Relaxed surfaces of SrNb2O6 (P-31m)

Miller indices refer to the conventional cell with roughly a = 5.3 Å, c = 5.3 Å. A slab's termination, or an adsorbate's site, needn't be the most stable one. Unless it was free, the lattice is the bulk crystal's, which may come from another functional.

A (10-11) slab (6 Nb, 18 O and 3 Sr atoms), relaxed in r2SCAN with the first 9 atoms held:
27
Lattice="5.3139 0 0 2.6569 7.0176 0 0 0 24.6086" pbc="T T F"
O 1.643 3.038 11.174
O 5.942 5.846 11.286
Nb 5.314 4.012 11.725
O 4.3 2.324 11.996
Sr 0 0 12.304
O 3.671 4.694 12.613
Nb 2.657 3.006 12.883
O 2.029 1.172 13.322
O 6.328 3.98 13.434
O 0.722 1.768 7.758
O 4.268 6.03 7.816
Nb 0.208 0.23 8.502
O 7.057 5.333 8.53
Sr 2.629 2.962 8.91
O 3.702 0.699 9.065
Nb 5.457 5.907 9.298
O 4.722 4.137 9.829
O 1.142 0.138 10.085
O 6.829 6.879 14.524
O 3.249 2.88 14.779
Nb 2.514 1.111 15.31
O 4.268 6.319 15.544
Sr 5.342 4.056 15.698
O 0.914 1.684 16.079
Nb 7.763 6.788 16.107
O 3.703 0.988 16.793
O 7.249 5.25 16.851

A (11-22) slab (12 Nb, 36 O and 6 Sr atoms), relaxed in r2SCAN with the first 18 atoms held:
54
Lattice="7.5038 0 0 0 9.2039 0 0 0 25.4458" pbc="T T F"
O 2.533 0 11.452
O 2.259 2.845 11.724
O 2.259 6.359 11.724
Sr 0 0 11.785
Nb 3.752 1.534 11.785
O 5.245 2.845 11.845
O 5.245 6.359 11.845
Nb 3.752 7.67 11.785
O 4.971 0 12.118
O 0.651 4.602 13.328
O 0.378 1.757 13.6
O 0.378 7.447 13.6
O 3.363 1.757 13.721
Nb 1.87 3.068 13.661
Sr 5.622 4.602 13.661
Nb 1.87 6.136 13.661
O 3.363 7.447 13.721
O 3.09 4.602 13.994
O 7.036 0 7.169
O 1.568 2.503 7.876
O 1.568 6.701 7.876
O 6.007 2.601 8.043
O 6.007 6.603 8.043
Nb 0.128 1.53 8.264
Nb 0.128 7.673 8.264
Sr 3.38 0 8.362
O 1.128 0 9.079
O 4.359 4.602 9.621
O 4.099 1.738 9.84
Sr 1.863 4.602 9.798
O 4.099 7.466 9.84
Nb 5.599 3.073 9.875
Nb 5.599 6.131 9.875
O 7.154 1.859 10.136
O 6.848 4.602 10.071
O 7.154 7.345 10.136
O 5.971 2.743 15.31
O 5.971 6.461 15.31
O 6.278 0 15.375
Sr 3.76 0 15.648
Nb 0.023 1.529 15.57
O 1.523 2.864 15.606
O 1.523 6.34 15.606
Nb 0.023 7.674 15.57
O 1.263 0 15.824
O 4.494 4.602 16.367
Sr 2.242 4.602 17.084
Nb 5.494 3.072 17.181
Nb 5.494 6.132 17.181
O 7.119 2.001 17.403
O 7.119 7.203 17.403
O 4.054 2.099 17.57
O 4.054 7.105 17.57
O 6.09 4.602 18.277
